Relaxed structures from a DFT study of interstitial Cu at the intrinsic stacking fault on (111) in InSb (F-43m)

They can include metastable forms, forms that only their symmetry keeps from distorting, and reference structures, such as a clean host or a free molecule. Many lattices were held, and may come from another functional. Learned potentials proposed many of the starting structures, and made any amorphous part.

A periodic cell with the fault and a point defect at one site (1 Cu, 60 In and 60 Sb atoms, charge +1), relaxed in r2SCAN:
121
Lattice="13.928 -8.0413 0 0 16.0826 0 0 0 18.9736" pbc="T T T"
Sb 6.965 -4.022 2.826
Sb 11.607 -4.021 2.837
Sb 0.001 -0.001 2.826
Sb 4.639 -0.004 2.819
Sb 9.291 -0.004 2.819
Sb 2.316 4.017 2.819
Sb 6.965 4.02 2.798
Sb 11.613 4.017 2.819
Sb 0 8.041 2.826
Sb 4.642 8.047 2.818
Sb 9.287 8.047 2.818
Sb 2.322 12.061 2.837
In 6.965 -1.336 3.746
In 4.647 2.682 3.729
In 9.283 2.682 3.729
In 2.326 6.698 3.745
In 6.965 6.698 3.728
In 11.603 6.698 3.745
In 9.283 -5.359 3.77
In 2.32 -1.339 3.77
In 11.611 -1.339 3.77
In 0.001 2.676 3.77
In 0.002 10.718 3.77
In 4.647 10.723 3.77
Sb 6.964 -1.368 6.592
Sb 2.336 -1.333 6.616
Sb 11.593 -1.332 6.616
Sb 0.013 2.69 6.616
Sb 4.654 2.686 6.591
Sb 9.281 2.682 6.59
Sb 13.919 2.69 6.616
Sb 2.297 6.714 6.592
Sb 6.963 6.704 6.589
Sb 11.631 6.714 6.592
Sb 4.641 10.707 6.615
Sb 9.291 10.708 6.615
Cu 6.973 4.035 6.863
In 11.62 -6.697 7.578
In 9.285 -2.691 7.577
In 13.917 -2.673 7.578
In 2.299 1.329 7.626
In 6.967 1.266 7.614
In 11.636 1.328 7.628
In 4.581 5.402 7.614
In 9.349 5.4 7.614
In 2.313 9.386 7.578
In 6.967 9.419 7.63
In 0.012 13.41 7.578
In 4.644 13.39 7.577
Sb 11.61 -6.703 10.427
Sb 9.283 -2.684 10.427
Sb -0.001 5.363 10.427
Sb 2.318 9.38 10.427
Sb 0.001 13.405 10.427
Sb 4.645 13.399 10.426
Sb 2.323 1.34 10.461
Sb 6.963 1.332 10.452
Sb 11.605 1.34 10.462
Sb 4.635 5.365 10.451
Sb 9.293 5.365 10.452
Sb 6.964 9.379 10.463
In 9.296 -5.359 11.387
In 13.92 -5.353 11.386
In 6.964 -1.357 11.394
In 11.603 -1.353 11.387
In 4.645 2.681 11.393
In 9.282 2.681 11.393
In 2.307 6.708 11.395
In 6.964 6.696 11.394
In 11.62 6.708 11.395
In 0.007 10.729 11.387
In 4.631 10.724 11.387
In 2.325 14.73 11.386
Sb 9.289 -5.362 14.236
Sb 2.324 -1.342 14.236
Sb 6.965 -1.346 14.242
Sb 11.607 -1.343 14.236
Sb 0 2.682 14.236
Sb 4.645 2.681 14.241
Sb 9.285 2.681 14.241
Sb 2.318 6.703 14.242
Sb 6.965 6.699 14.241
Sb 11.613 6.703 14.242
Sb 0.002 10.723 14.236
Sb 4.641 10.721 14.236
In 11.61 -6.698 15.182
In 9.289 -2.683 15.182
In 13.926 -2.681 15.182
In 2.321 1.339 15.173
In 6.965 1.335 15.177
In 11.61 1.339 15.173
In 4.64 5.363 15.177
In 9.291 5.363 15.177
In 2.322 9.384 15.182
In 6.966 9.384 15.173
In 0.005 13.402 15.182
In 4.642 13.399 15.182
Sb 11.61 -6.699 18.023
Sb 9.287 -2.684 18.023
Sb 13.926 -2.681 18.023
Sb 2.32 1.338 18.014
Sb 6.965 1.334 18.016
Sb 11.609 1.338 18.014
Sb 4.639 5.363 18.016
Sb 9.291 5.363 18.016
Sb 2.32 9.383 18.023
Sb 6.965 9.382 18.013
Sb 0.004 13.401 18.023
Sb 4.642 13.399 18.023
In 6.965 4.02 18.929
In 6.965 -4.023 18.958
In 11.608 -4.021 18.968
In 0.002 -0.001 18.959
In 4.641 -0.002 18.951
In 9.29 -0.002 18.951
In 2.32 4.017 18.951
In 11.611 4.017 18.951
In 0.001 8.041 18.958
In 4.645 8.044 18.951
In 9.286 8.044 18.951
In 2.323 12.061 18.968

A periodic cell with the fault and a point defect at one site (1 Cu, 60 In and 60 Sb atoms, charge +1), relaxed in r2SCAN:
121
Lattice="13.928 -8.0413 0 0 16.0826 0 0 0 18.9736" pbc="T T T"
Sb 6.941 -4.005 2.801
Sb 11.61 -4.016 2.803
Sb 0.002 0.003 2.803
Sb 4.635 0.01 2.826
Sb 9.285 -0.013 2.826
Sb 2.35 4.037 2.8
Sb 6.98 4.028 2.827
Sb 11.609 3.993 2.801
Sb 0.006 8.03 2.826
Sb 9.294 8.046 2.804
Sb 4.657 8.052 2.826
Sb 2.31 12.069 2.826
Cu 11.617 -6.689 3.068
In 9.224 -5.319 3.816
In 2.355 -1.355 3.834
In 6.957 -1.334 3.783
In 11.61 -1.301 3.836
In 0.069 2.722 3.817
In 4.655 2.688 3.783
In 9.289 2.671 3.783
In 11.612 6.628 3.816
In 2.335 6.708 3.783
In 6.94 6.688 3.833
In 0.002 10.713 3.783
In 4.635 10.729 3.783
Sb 9.282 -5.358 6.644
Sb 6.959 -1.337 6.621
Sb 0.005 2.683 6.645
Sb 4.649 2.685 6.621
Sb 9.287 2.674 6.621
Sb 2.329 6.705 6.621
Sb 11.608 6.697 6.644
Sb 0 10.716 6.621
Sb 4.638 10.727 6.621
Sb 2.314 -1.335 6.658
Sb 11.608 -1.349 6.659
Sb 6.973 6.706 6.657
In 11.608 -6.7 7.577
In 4.647 -2.681 7.581
In 9.271 -2.674 7.587
In 6.966 1.341 7.577
In 11.608 1.345 7.581
In 2.336 1.352 7.587
In 9.29 5.345 7.586
In 13.926 5.345 7.587
In 0.018 5.367 7.587
In 4.641 5.36 7.58
In 2.323 9.383 7.577
In 6.952 9.393 7.587
Sb 11.607 -6.701 10.427
Sb 4.644 -2.681 10.43
Sb 9.282 -2.679 10.434
Sb 2.326 1.342 10.434
Sb 6.965 1.34 10.427
Sb 11.607 1.341 10.43
Sb 0.004 5.363 10.434
Sb 4.642 5.36 10.43
Sb 9.285 5.356 10.433
Sb 2.322 9.381 10.427
Sb 6.961 9.384 10.433
Sb 0 13.398 10.434
In 9.284 -5.361 11.373
In 2.322 -1.341 11.373
In 6.961 -1.337 11.381
In 11.606 -1.34 11.373
In 0.002 2.681 11.373
In 4.647 2.681 11.38
In 9.284 2.676 11.381
In 2.325 6.704 11.38
In 6.963 6.701 11.372
In 11.606 6.698 11.373
In 0.001 10.717 11.381
In 4.638 10.722 11.381
Sb 9.284 -5.359 14.225
Sb 2.324 -1.341 14.225
Sb 6.964 -1.337 14.233
Sb 11.609 -1.339 14.225
Sb 0.005 2.682 14.225
Sb 4.648 2.681 14.233
Sb 9.286 2.678 14.233
Sb 2.325 6.704 14.233
Sb 6.965 6.7 14.224
Sb 11.609 6.698 14.225
Sb 0.003 10.719 14.233
Sb 4.642 10.722 14.233
In 11.609 -6.7 15.146
In 4.644 -2.679 15.169
In 9.288 -2.677 15.162
In 2.326 1.339 15.162
In 6.966 1.341 15.179
In 11.609 1.34 15.169
In 0.002 5.363 15.161
In 4.646 5.362 15.169
In 9.285 5.361 15.162
In 2.324 9.382 15.179
In 6.965 9.38 15.162
In 0.005 13.402 15.162
Sb 11.609 -6.7 17.991
Sb 4.644 -2.68 18.013
Sb 9.286 -2.674 18.006
Sb 2.329 1.338 18.006
Sb 6.966 1.341 18.025
Sb 11.609 1.34 18.013
Sb 0.003 5.368 18.005
Sb 4.646 5.361 18.013
Sb 9.283 5.358 18.006
Sb 2.324 9.382 18.025
Sb 6.961 9.379 18.006
Sb 0.007 13.398 18.006
In 6.97 -4.023 18.932
In 11.609 -4.021 18.918
In 0.001 0.001 18.919
In 2.32 4.019 18.931
In 11.609 4.025 18.932
In 9.29 8.043 18.92
In 4.645 -0.003 18.957
In 9.291 0.002 18.957
In 6.963 4.023 18.958
In -0.001 8.044 18.957
In 4.645 8.038 18.957
In 2.327 12.064 18.957

A periodic cell with the fault and a point defect at one site (1 Cu, 60 In and 60 Sb atoms, charge +1), relaxed in r2SCAN:
121
Lattice="13.928 -8.0413 0 0 16.0826 0 0 0 18.9736" pbc="T T T"
Cu 2.364 1.418 1.885
Sb 11.588 -4.012 2.824
Sb 0.046 0.028 2.815
Sb 4.611 0.016 2.823
Sb 9.285 0.017 2.828
Sb 13.916 -0.006 2.828
Sb 2.317 4.012 2.832
Sb 6.976 4.028 2.824
Sb 11.618 4.026 2.83
Sb 4.659 8.038 2.827
Sb 9.291 8.053 2.829
Sb 2.319 12.043 2.825
Sb 6.951 12.065 2.829
In 9.275 -5.353 3.789
In 13.893 -5.332 3.812
In 6.989 -1.344 3.791
In 11.596 -1.34 3.79
In 4.671 2.704 3.809
In 9.293 2.693 3.789
In 6.978 6.702 3.79
In 11.603 6.704 3.784
In 2.326 6.752 3.799
In -0.001 10.715 3.789
In 4.64 10.717 3.789
In 2.323 14.7 3.813
Sb 9.281 -5.359 6.627
Sb 2.32 -1.34 6.644
Sb 6.95 -1.333 6.628
Sb 11.601 -1.34 6.627
Sb 0 2.678 6.643
Sb 4.639 2.678 6.641
Sb 9.288 2.683 6.627
Sb 2.321 6.688 6.634
Sb 6.969 6.701 6.627
Sb 11.62 6.708 6.624
Sb 0 10.717 6.627
Sb 4.641 10.717 6.627
In 11.599 -6.698 7.582
In 9.279 -2.678 7.571
In 13.918 -2.68 7.582
In 2.32 1.339 7.587
In 6.969 1.346 7.581
In 11.606 1.34 7.578
In 4.652 5.362 7.581
In 9.293 5.364 7.57
In 2.321 9.377 7.574
In 6.963 9.381 7.578
In 0 13.393 7.582
In 4.64 13.393 7.582
Sb 11.606 -6.702 10.433
Sb 9.282 -2.681 10.424
Sb 13.926 -2.683 10.433
Sb 2.32 1.338 10.437
Sb 6.963 1.34 10.432
Sb 11.606 1.338 10.428
Sb 4.644 5.359 10.432
Sb 9.287 5.36 10.423
Sb 2.32 9.378 10.426
Sb 6.963 9.38 10.428
Sb 0 13.4 10.434
Sb 4.641 13.4 10.433
In 13.927 -5.363 11.383
In 6.963 -1.342 11.375
In 11.602 -1.342 11.375
In 4.641 2.678 11.381
In 9.286 2.681 11.375
In 2.32 6.699 11.375
In 6.966 6.699 11.375
In 11.605 6.699 11.376
In -0.001 10.718 11.375
In 4.641 10.717 11.376
In 9.282 10.722 11.374
In 2.32 14.741 11.383
Sb 9.284 -5.361 14.228
Sb 13.921 -5.358 14.243
Sb 6.967 -1.343 14.23
Sb 11.605 -1.34 14.229
Sb 4.653 2.685 14.241
Sb 9.287 2.68 14.229
Sb 2.322 6.703 14.229
Sb 6.966 6.701 14.23
Sb 11.604 6.698 14.23
Sb 0 10.718 14.229
Sb 4.643 10.719 14.23
Sb 2.321 14.735 14.244
In 2.325 1.343 15.144
In 4.65 -2.685 15.171
In 9.288 -2.683 15.172
In 6.973 1.333 15.172
In 11.607 1.34 15.172
In 0.001 5.368 15.17
In 4.642 5.369 15.171
In 9.284 5.358 15.172
In 13.921 5.356 15.17
In 2.322 9.383 15.172
In 6.965 9.381 15.172
In 11.599 9.375 15.171
Sb 11.59 -6.693 18.015
Sb 9.279 -2.68 18.015
Sb 13.908 -2.676 18.015
Sb 6.974 1.348 18.017
Sb 11.605 1.339 18.016
Sb 4.657 5.364 18.017
Sb 9.288 5.362 18.016
Sb 2.32 9.375 18.016
Sb 6.962 9.381 18.016
Sb 0 13.381 18.015
Sb 4.638 13.384 18.015
Sb 2.317 1.34 18.05
In 4.672 -0.021 18.937
In 2.317 4.063 18.941
In 13.893 8.019 18.932
In 11.595 -4.018 18.961
In 9.289 -0.004 18.962
In 13.926 0.004 18.962
In 6.972 4.024 18.962
In 11.6 4.015 18.964
In 4.642 8.045 18.96
In 9.278 8.038 18.963
In 2.319 12.051 18.962
In 6.966 12.058 18.963

A periodic cell with the fault and a point defect at one site (1 Cu, 60 In and 60 Sb atoms, charge +1), relaxed in r2SCAN:
121
Lattice="13.928 -8.0413 0 0 16.0826 0 0 0 18.9736" pbc="T T T"
Sb 11.603 -4.018 2.815
Sb 0 -0.001 2.814
Sb 4.647 -0.001 2.816
Sb 9.285 -0.001 2.817
Sb 2.324 4.023 2.816
Sb 6.963 4.019 2.82
Sb 11.605 4.016 2.816
Sb 0 8.042 2.821
Sb 4.642 8.04 2.817
Sb 9.281 8.041 2.815
Sb 2.322 12.057 2.816
Sb 6.964 12.06 2.82
In 2.324 -1.342 3.739
In 0 2.683 3.738
In 11.604 6.699 3.739
In 9.286 -5.363 3.755
In 6.967 -1.342 3.757
In 11.606 -1.338 3.757
In 4.642 2.679 3.755
In 9.284 2.677 3.757
In 2.322 6.703 3.757
In 6.961 6.699 3.757
In 0 10.723 3.756
In 4.644 10.719 3.757
Sb 9.28 -5.358 6.601
Sb 2.326 -1.339 6.582
Sb 6.969 -1.34 6.601
Sb 11.603 -1.334 6.602
Sb -0.001 2.689 6.581
Sb 4.647 2.684 6.6
Sb 9.283 2.677 6.602
Sb 2.324 6.707 6.601
Sb 6.959 6.702 6.601
Sb 11.602 6.702 6.583
Sb 0 10.723 6.603
Sb 4.644 10.718 6.602
In 11.611 -6.7 7.507
In 4.644 -2.68 7.524
In 9.289 -2.68 7.549
In 2.317 1.341 7.504
In 6.962 1.339 7.549
In 11.607 1.346 7.549
In 0 5.366 7.525
In 4.639 5.361 7.549
In 9.285 5.361 7.525
In 2.321 9.387 7.549
In 6.966 9.38 7.549
In 0 13.414 7.509
Sb 11.614 -6.702 10.378
Sb 4.667 -2.694 10.383
Sb 9.299 -2.684 10.406
Sb 2.318 1.341 10.375
Sb 6.954 1.331 10.406
Sb 11.605 1.356 10.406
Sb 9.263 5.348 10.383
Sb 0 5.391 10.383
Sb 4.629 5.358 10.406
Sb 2.323 9.398 10.406
Sb 6.975 9.373 10.406
Sb 0.001 13.421 10.378
Cu 0.01 0.021 10.685
In 9.259 -5.345 11.415
In 2.39 -1.374 11.408
In 6.973 -1.347 11.371
In 11.607 -1.327 11.371
In 4.671 2.698 11.417
In 9.275 2.677 11.371
In 0.001 2.76 11.409
In 2.32 6.715 11.371
In 6.956 6.695 11.371
In 11.541 6.668 11.408
In -0.001 10.699 11.413
In 4.652 10.717 11.371
Sb 2.329 -1.344 14.245
Sb 6.965 -1.344 14.22
Sb 11.609 -1.339 14.22
Sb 0.001 2.689 14.246
Sb 9.283 2.68 14.22
Sb 2.32 6.703 14.22
Sb 6.964 6.697 14.22
Sb 11.6 6.697 14.245
Sb 0 10.725 14.249
Sb 4.645 10.721 14.22
Sb 9.288 -5.363 14.251
Sb 4.641 2.679 14.252
In 11.61 -6.702 15.181
In 4.657 -2.689 15.182
In 9.289 -2.671 15.173
In 2.32 1.339 15.182
In 6.972 1.332 15.173
In 11.599 1.338 15.172
In 0.001 5.376 15.182
In 4.641 5.371 15.173
In 9.273 5.352 15.181
In 2.331 9.379 15.172
In 6.958 9.374 15.173
In 0.001 13.405 15.18
Sb 9.283 -2.681 18.011
Sb 2.321 1.338 18.018
Sb 6.966 1.338 18.011
Sb 11.605 1.336 18.011
Sb -0.001 5.362 18.018
Sb 4.644 5.36 18.011
Sb 9.283 5.357 18.017
Sb 2.321 9.377 18.011
Sb 6.961 9.38 18.011
Sb 11.606 9.38 18.018
Sb -0.001 13.4 18.017
Sb 4.644 13.399 18.018
In 11.604 -4.019 18.951
In 4.647 -0.002 18.951
In 9.285 -0.002 18.953
In 2.323 4.022 18.951
In 6.961 4.017 18.955
In 11.605 4.015 18.951
In 0 8.043 18.956
In 4.642 8.039 18.953
In 9.281 8.04 18.951
In 2.323 12.056 18.951
In 6.966 12.058 18.955
In 0 16.081 18.952

A periodic cell with the fault and a point defect at one site (1 Cu, 60 In and 60 Sb atoms, charge +1), relaxed in r2SCAN:
121
Lattice="13.928 -8.0413 0 0 16.0826 0 0 0 18.9736" pbc="T T T"
Sb 6.953 -4.014 2.824
Sb 11.589 -4.016 2.828
Sb 4.636 -0.007 2.837
Sb 9.286 -0.001 2.829
Sb 13.914 0.013 2.829
Sb 2.274 4.048 2.817
Sb 6.967 4.03 2.837
Sb 11.596 4.027 2.824
Sb 9.274 8.047 2.832
Sb 13.916 8.04 2.832
Sb 4.638 8.053 2.831
Sb 2.311 12.069 2.832
In 4.604 2.703 3.667
In 13.9 -5.365 3.763
In 6.97 -1.337 3.772
In 11.605 -1.339 3.776
In 9.286 2.674 3.772
In 13.916 2.691 3.772
In 2.312 6.728 3.763
In 6.953 6.711 3.776
In 11.593 6.703 3.77
In 4.634 10.734 3.77
In 9.271 10.727 3.772
In 2.308 14.748 3.776
Sb 13.902 -5.349 6.607
Sb 6.974 -1.344 6.616
Sb 11.604 -1.338 6.618
Sb 4.673 2.665 6.573
Sb 9.294 2.674 6.616
Sb 13.925 2.686 6.615
Sb 2.297 6.718 6.607
Sb 6.989 6.705 6.624
Sb 11.606 6.704 6.612
Sb 4.64 10.721 6.612
Sb 9.279 10.721 6.615
Sb 2.331 14.721 6.625
In 2.276 1.322 7.511
In 4.638 5.414 7.51
In 4.665 -2.688 7.569
In 9.291 -2.685 7.572
In 13.92 -2.675 7.57
In 6.989 1.326 7.579
In 11.615 1.339 7.572
In 9.304 5.346 7.569
In 13.919 5.362 7.572
In 2.319 9.396 7.571
In 6.959 9.391 7.572
In 11.593 9.377 7.571
Cu 3.856 3.14 9.043
Sb 11.617 -6.704 10.423
Sb 4.672 -2.695 10.418
Sb 9.291 -2.699 10.425
Sb 13.906 -2.668 10.42
Sb 7 1.319 10.439
Sb 11.625 1.343 10.425
Sb 2.328 1.388 10.431
Sb 4.605 5.334 10.432
Sb 9.313 5.342 10.418
Sb 2.328 9.374 10.423
Sb 6.958 9.37 10.423
Sb 0.008 13.413 10.423
In 2.356 -1.36 11.349
In 6.999 6.68 11.349
In 13.91 -5.328 11.392
In 6.984 -1.362 11.393
In 11.59 -1.332 11.385
In 9.313 2.672 11.393
In 2.283 6.699 11.392
In 11.616 6.708 11.39
In 0.016 10.727 11.382
In 4.64 10.709 11.39
In 9.289 10.704 11.382
In 4.736 2.626 11.545
Sb 13.913 -5.352 14.24
Sb 2.318 -1.331 14.207
Sb 6.961 -1.343 14.24
Sb 11.599 -1.335 14.234
Sb 9.287 2.685 14.24
Sb 13.925 2.686 14.233
Sb 2.307 6.711 14.241
Sb 6.955 6.7 14.207
Sb 11.598 6.705 14.238
Sb 4.636 10.728 14.238
Sb 9.279 10.723 14.232
Sb 4.636 2.685 14.344
In 4.633 -2.672 15.178
In 9.284 -2.681 15.182
In 13.916 -2.673 15.186
In 2.283 1.328 15.194
In 6.989 1.326 15.202
In 11.608 1.343 15.182
In 4.635 5.402 15.194
In 9.274 5.366 15.178
In 13.925 5.367 15.169
In 2.315 9.393 15.185
In 6.958 9.382 15.169
In 11.594 9.383 15.184
Sb 9.279 -2.68 18.021
Sb 13.914 -2.673 18.024
Sb 2.311 1.339 18.032
Sb 6.964 1.34 18.039
Sb 11.602 1.345 18.021
Sb 4.639 5.37 18.032
Sb 9.277 5.368 18.02
Sb 13.924 5.366 18.012
Sb 2.315 9.388 18.025
Sb 6.958 9.382 18.012
Sb 11.598 9.383 18.025
Sb 4.633 13.405 18.02
In 2.309 4.028 18.947
In 11.597 -4.02 18.963
In 4.637 -0.001 18.964
In 9.288 -0.002 18.965
In 13.922 0.008 18.964
In 6.962 4.026 18.965
In 11.602 4.027 18.955
In 9.275 8.046 18.965
In 13.916 8.04 18.966
In 4.638 8.053 18.965
In 2.312 12.068 18.965
In 6.956 12.063 18.955

A periodic cell with the fault and a point defect at one site (1 Cu, 60 In and 60 Sb atoms, charge +1), relaxed in r2SCAN:
121
Lattice="13.928 -8.0413 0 0 16.0826 0 0 0 18.9736" pbc="T T T"
In 4.682 -0.022 0.012
In 6.996 3.998 0.005
In 2.358 12.048 0.005
Cu 1.32 1.922 1.5
Sb 11.594 -4.012 2.833
Sb 0.027 -0.016 2.845
Sb 4.67 -0.016 2.845
Sb 9.293 0.003 2.835
Sb 13.903 0.012 2.819
Sb 2.35 4.006 2.845
Sb 6.985 4.015 2.84
Sb 11.625 4.026 2.831
Sb 4.647 8.024 2.831
Sb 9.263 8.058 2.819
Sb 2.337 12.048 2.84
Sb 6.966 12.055 2.836
In 9.281 -5.357 3.794
In 13.88 -5.332 3.849
In 2.365 -1.362 3.795
In 6.99 -1.355 3.796
In 11.601 -1.337 3.794
In 4.685 2.654 3.795
In 9.306 2.68 3.791
In 6.966 6.69 3.793
In 11.547 6.701 3.782
In 2.292 6.755 3.782
In 0.012 10.728 3.793
In 4.654 10.706 3.791
Sb 9.295 -5.365 6.63
Sb 6.978 -1.348 6.634
Sb 11.616 -1.346 6.63
Sb 4.665 2.673 6.632
Sb 9.302 2.674 6.629
Sb 2.336 6.681 6.621
Sb 6.981 6.695 6.629
Sb 11.632 6.699 6.621
Sb 0.014 10.71 6.63
Sb 4.657 10.711 6.629
Sb 2.339 14.728 6.632
Sb 0.026 2.666 6.666
In 9.298 -2.686 7.583
In 2.359 1.32 7.584
In 6.984 1.332 7.582
In 11.62 1.335 7.58
In 0.009 5.363 7.579
In 4.664 5.352 7.579
In 9.305 5.355 7.57
In 2.337 9.369 7.57
In 6.976 9.374 7.58
In 11.609 9.374 7.579
In 0.019 13.389 7.579
In 4.661 13.39 7.582
Sb 4.651 -2.684 10.435
Sb 9.296 -2.686 10.432
Sb 2.332 1.334 10.436
Sb 6.971 1.336 10.434
Sb 11.616 1.336 10.43
Sb 0.009 5.359 10.431
Sb 4.652 5.353 10.431
Sb 9.296 5.357 10.423
Sb 2.33 9.374 10.423
Sb 6.972 9.377 10.43
Sb 11.614 9.375 10.431
Sb 0.012 13.399 10.431
In 2.331 -1.344 11.387
In 6.974 -1.346 11.378
In 11.614 -1.343 11.377
In 0.007 2.677 11.369
In 4.65 2.674 11.387
In 9.293 2.677 11.373
In 2.332 6.697 11.375
In 6.974 6.696 11.373
In 11.616 6.694 11.375
In 0.01 10.716 11.374
In 4.649 10.716 11.373
In 9.292 10.716 11.377
Sb 13.901 -5.344 14.228
Sb 2.33 -1.339 14.249
Sb 6.976 -1.346 14.232
Sb 11.608 -1.334 14.231
Sb 4.648 2.675 14.249
Sb 9.285 2.68 14.228
Sb 2.331 6.704 14.23
Sb 6.97 6.7 14.229
Sb 11.611 6.694 14.231
Sb 0.005 10.719 14.229
Sb 4.644 10.724 14.228
Sb 9.282 10.72 14.231
In 2.291 1.36 15.134
In 4.659 -2.682 15.178
In 9.297 -2.685 15.178
In 6.975 1.33 15.177
In 11.607 1.346 15.171
In 0.005 5.379 15.167
In 4.649 5.362 15.169
In 9.288 5.357 15.172
In 2.328 9.385 15.172
In 6.961 9.381 15.171
In 11.594 9.371 15.167
In 0.004 13.399 15.169
Sb 4.663 -2.689 18.02
Sb 9.299 -2.687 18.022
Sb 13.92 -2.667 18.012
Sb 2.345 1.328 18.04
Sb 6.982 1.328 18.02
Sb 11.609 1.343 18.014
Sb 4.692 5.361 18.017
Sb 9.296 5.355 18.016
Sb 2.332 9.377 18.016
Sb 6.964 9.38 18.014
Sb 11.592 9.383 18.012
Sb 0.026 13.362 18.017
In 2.343 4.09 18.921
In 13.881 7.991 18.922
In 6.982 -4.028 18.971
In 11.617 -4.025 18.968
In 9.302 -0.009 18.97
In 11.611 4.018 18.967
In 4.649 8.042 18.966
In 9.276 8.032 18.954
In 0.004 8.057 18.954

A periodic cell with the fault and a point defect at one site (1 Cu, 60 In and 60 Sb atoms, charge +1), relaxed in r2SCAN:
121
Lattice="13.928 -8.0413 0 0 16.0826 0 0 0 18.9736" pbc="T T T"
In 11.598 -4.014 0.011
In 13.92 0.008 0.011
In 11.617 4.029 0.011
In 2.253 4.06 0.046
In 7.038 4.058 0.046
In 9.298 8.049 0.011
In 2.324 12.05 0.01
In 6.963 12.051 0.011
In 4.648 -0.076 0.051
In 9.321 -0.019 0.066
In 13.906 8.026 0.062
In 4.646 8.07 0.062
Sb 11.6 -4.016 2.846
Sb 13.921 0.003 2.846
Sb 11.612 4.026 2.846
Sb 9.292 8.044 2.846
Sb 2.322 12.055 2.846
Sb 6.962 12.055 2.846
Sb 0.008 0.006 2.884
Sb 4.642 -0.007 2.875
Sb 9.278 0.006 2.887
Sb 2.315 4.025 2.871
Sb 6.968 4.023 2.87
Sb 4.643 8.033 2.884
In 9.285 -5.361 3.796
In 13.914 -5.349 3.808
In 6.963 -1.358 3.808
In 11.609 -1.342 3.802
In 4.641 2.681 3.794
In 9.299 2.694 3.808
In 2.305 6.709 3.807
In 6.98 6.708 3.807
In 11.604 6.7 3.801
In -0.001 10.722 3.796
In 4.642 10.726 3.802
In 2.322 14.725 3.808
Sb 9.285 -5.36 6.634
Sb 13.923 -5.358 6.644
Sb 6.963 -1.345 6.644
Sb 11.606 -1.339 6.64
Sb 4.642 2.682 6.632
Sb 9.289 2.684 6.644
Sb 2.316 6.704 6.643
Sb 6.968 6.704 6.642
Sb 11.607 6.702 6.639
Sb -0.001 10.723 6.634
Sb 4.642 10.721 6.64
Sb 2.321 14.738 6.643
In 9.288 -2.683 7.585
In 13.925 -2.679 7.59
In 2.32 1.34 7.575
In 6.966 1.34 7.574
In 11.61 1.341 7.585
In 4.642 5.365 7.574
In 9.288 5.363 7.59
In 13.926 5.359 7.585
In 2.319 9.385 7.585
In 6.966 9.385 7.585
In 11.603 9.382 7.585
In 4.642 13.399 7.589
Sb 11.604 -6.7 10.437
Sb 9.286 -2.684 10.437
Sb 13.925 -2.678 10.44
Sb 2.318 1.339 10.427
Sb 6.967 1.339 10.427
Sb 11.61 1.341 10.437
Sb 4.642 5.365 10.426
Sb 9.288 5.363 10.44
Sb 2.319 9.384 10.437
Sb 6.966 9.385 10.437
Sb -0.001 13.4 10.437
Sb 4.642 13.4 10.44
In 9.285 -5.361 11.392
In 13.926 -5.361 11.375
In 2.319 -1.341 11.375
In 6.965 -1.34 11.374
In 11.602 -1.338 11.382
In 4.642 2.681 11.354
In 9.286 2.68 11.374
In 2.321 6.702 11.375
In 6.963 6.703 11.375
In 11.609 6.703 11.383
In -0.001 10.722 11.392
In 4.642 10.719 11.382
Sb 9.287 -5.359 14.249
Sb 13.925 -5.363 14.231
Sb 6.97 -1.342 14.23
Sb 11.607 -1.338 14.237
Sb 4.645 2.682 14.212
Sb 9.291 2.678 14.23
Sb 2.322 6.707 14.231
Sb 6.964 6.708 14.231
Sb 11.608 6.703 14.238
Sb 0.002 10.723 14.249
Sb 4.644 10.723 14.238
Sb 2.317 14.742 14.231
In 2.328 1.345 15.146
In 6.963 1.343 15.145
In 4.643 5.358 15.148
In 11.608 -6.703 15.184
In 4.643 -2.674 15.157
In 9.29 -2.676 15.183
In 11.608 1.338 15.183
In 0.005 5.359 15.157
In 9.282 5.36 15.156
In 13.926 5.365 15.184
In 2.326 9.384 15.183
In 6.962 9.384 15.183
Sb 11.622 -6.692 18.029
Sb 9.272 -2.676 18.029
Sb 13.902 -2.663 18.003
Sb 2.33 1.346 18.007
Sb 6.97 1.339 18.006
Sb 11.598 1.351 18.029
Sb 4.643 5.352 18.008
Sb 9.313 5.379 18.002
Sb 2.323 9.366 18.029
Sb 6.966 9.368 18.028
Sb 0.015 13.408 18.029
Sb 4.643 13.375 18.003
Cu 4.662 2.674 18.32
